Relaxed structures: V15Co

The amount of Mn in V15Co was varied, by putting it in place of one V atom (site 2 of 7) in cells of 32 and 16 atoms. In each cell the atoms and the lattice relaxed.

V15Co (Cmmm), relaxed in HSE06 (doubtful: it relaxed to a cell whose proportions differ from the given one's by over 8%):
{"group": "Cmmm", "cell": {"a": 5.932, "b": 7.863, "c": 8.788}, "sites": [["Co", "2d", 0, 0, 0.5], ["V", "2a", 0, 0, 0], ["V", "2b", 0, 0.5, 0], ["V", "2c", 0, 0.5, 0.5], ["V", "4e", 0.25, 0.25, 0], ["V", "4f", 0.25, 0.25, 0.5], ["V", "8n", 0, 0.256, 0.2505], ["V", "8o", 0.249, 0, 0.2507]]}

V15Co (Cmmm), relaxed in HSEsol (doubtful: it relaxed to a cell whose proportions differ from the given one's by over 8%):
{"group": "Cmmm", "cell": {"a": 5.869, "b": 7.807, "c": 8.71}, "sites": [["Co", "2d", 0, 0, 0.5], ["V", "2a", 0, 0, 0], ["V", "2b", 0, 0.5, 0], ["V", "2c", 0, 0.5, 0.5], ["V", "4e", 0.25, 0.25, 0], ["V", "4f", 0.25, 0.25, 0.5], ["V", "8n", 0, 0.2558, 0.2506], ["V", "8o", 0.2493, 0, 0.251]]}

Mn substituting for V (site 2 of 7) in V15Co (Cmmm), 3.33% Mn, relaxed in r2SCAN:
{"group": "Immm", "cell": {"a": 5.904, "b": 8.447, "c": 16.51}, "sites": [["Co", "4i", 0, 0, 0.2485], ["Mn", "2b", 0, 0.5, 0.5], ["V", "2a", 0, 0, 0], ["V", "2c", 0, 0, 0.5], ["V", "2d", 0, 0.5, 0], ["V", "4j", 0, 0.5, 0.2506], ["V", "8k", 0.25, 0.25, 0.25], ["V", "8l", 0, 0.2493, 0.3733], ["V", "8l", 0, 0.2515, 0.1249], ["V", "8m", 0.2453, 0.5, 0.3764], ["V", "8m", 0.2494, 0, 0.3727], ["V", "8n", 0.2467, 0.2538, 0.5]]}

Mn substituting for V (site 2 of 7) in V15Co (Cmmm), 3.33% Mn, relaxed in PBEsol:
{"group": "Immm", "cell": {"a": 5.86, "b": 8.345, "c": 16.466}, "sites": [["Co", "4i", 0, 0, 0.2491], ["Mn", "2b", 0, 0.5, 0.5], ["V", "2a", 0, 0, 0], ["V", "2c", 0, 0, 0.5], ["V", "2d", 0, 0.5, 0], ["V", "4j", 0, 0.5, 0.2503], ["V", "8k", 0.25, 0.25, 0.25], ["V", "8l", 0, 0.2497, 0.3736], ["V", "8l", 0, 0.2506, 0.1253], ["V", "8m", 0.2457, 0.5, 0.376], ["V", "8m", 0.2499, 0, 0.3732], ["V", "8n", 0.2471, 0.2537, 0.5]]}

Mn substituting for V (site 2 of 7) in V15Co (Cmmm), 3.33% Mn, relaxed in HSE06 (doubtful: it relaxed to a cell whose proportions differ from the given one's by over 8%):
{"group": "Immm", "cell": {"a": 5.857, "b": 8.756, "c": 15.825}, "sites": [["Co", "4i", 0, 0, 0.2488], ["Mn", "2b", 0, 0.5, 0.5], ["V", "2a", 0, 0, 0], ["V", "2c", 0, 0, 0.5], ["V", "2d", 0, 0.5, 0], ["V", "4j", 0, 0.5, 0.2506], ["V", "8k", 0.25, 0.25, 0.25], ["V", "8l", 0, 0.2498, 0.3732], ["V", "8l", 0, 0.25, 0.1259], ["V", "8m", 0.2441, 0.5, 0.3766], ["V", "8m", 0.2488, 0, 0.3716], ["V", "8n", 0.2463, 0.2537, 0.5]]}

Mn substituting for V (site 2 of 7) in V15Co (Cmmm), 3.33% Mn, relaxed in HSEsol (doubtful: it relaxed to a cell whose proportions differ from the given one's by over 8%):
{"group": "Immm", "cell": {"a": 5.805, "b": 8.675, "c": 15.693}, "sites": [["Co", "4i", 0, 0, 0.2488], ["Mn", "2b", 0, 0.5, 0.5], ["V", "2a", 0, 0, 0], ["V", "2c", 0, 0, 0.5], ["V", "2d", 0, 0.5, 0], ["V", "4j", 0, 0.5, 0.2505], ["V", "8k", 0.25, 0.25, 0.25], ["V", "8l", 0, 0.2495, 0.3732], ["V", "8l", 0, 0.2497, 0.1262], ["V", "8m", 0.2442, 0.5, 0.3765], ["V", "8m", 0.249, 0, 0.3715], ["V", "8n", 0.2465, 0.2535, 0.5]]}

Mn substituting for V (site 2 of 7) in V15Co (Cmmm), 6.67% Mn, relaxed in r2SCAN:
{"group": "Cmmm", "cell": {"a": 5.887, "b": 8.497, "c": 8.147}, "sites": [["Co", "2d", 0, 0, 0.5], ["Mn", "2b", 0, 0.5, 0], ["V", "2a", 0, 0, 0], ["V", "2c", 0, 0.5, 0.5], ["V", "4e", 0.25, 0.25, 0], ["V", "4f", 0.25, 0.25, 0.5], ["V", "8n", 0, 0.2493, 0.2517], ["V", "8o", 0.2457, 0.5, 0.2466]]}

Mn substituting for V (site 2 of 7) in V15Co (Cmmm), 6.67% Mn, relaxed in PBEsol:
{"group": "Cmmm", "cell": {"a": 5.839, "b": 8.328, "c": 8.197}, "sites": [["Co", "2d", 0, 0, 0.5], ["Mn", "2b", 0, 0.5, 0], ["V", "2a", 0, 0, 0], ["V", "2c", 0, 0.5, 0.5], ["V", "4e", 0.25, 0.25, 0], ["V", "4f", 0.25, 0.25, 0.5], ["V", "8n", 0, 0.2495, 0.2513], ["V", "8o", 0.2462, 0.5, 0.2469]]}

Mn substituting for V (site 2 of 7) in V15Co (Cmmm), 6.67% Mn, relaxed in HSE06:
{"group": "Cmmm", "cell": {"a": 5.858, "b": 8.722, "c": 7.868}, "sites": [["Co", "2d", 0, 0, 0.5], ["Mn", "2b", 0, 0.5, 0], ["V", "2a", 0, 0, 0], ["V", "2c", 0, 0.5, 0.5], ["V", "4e", 0.25, 0.25, 0], ["V", "4f", 0.25, 0.25, 0.5], ["V", "8n", 0, 0.2489, 0.2516], ["V", "8o", 0.2446, 0.5, 0.2467]]}

Mn substituting for V (site 2 of 7) in V15Co (Cmmm), 6.67% Mn, relaxed in HSEsol:
{"group": "Cmmm", "cell": {"a": 5.809, "b": 8.629, "c": 7.81}, "sites": [["Co", "2d", 0, 0, 0.5], ["Mn", "2b", 0, 0.5, 0], ["V", "2a", 0, 0, 0], ["V", "2c", 0, 0.5, 0.5], ["V", "4e", 0.25, 0.25, 0], ["V", "4f", 0.25, 0.25, 0.5], ["V", "8n", 0, 0.2488, 0.2518], ["V", "8o", 0.2448, 0.5, 0.2467]]}
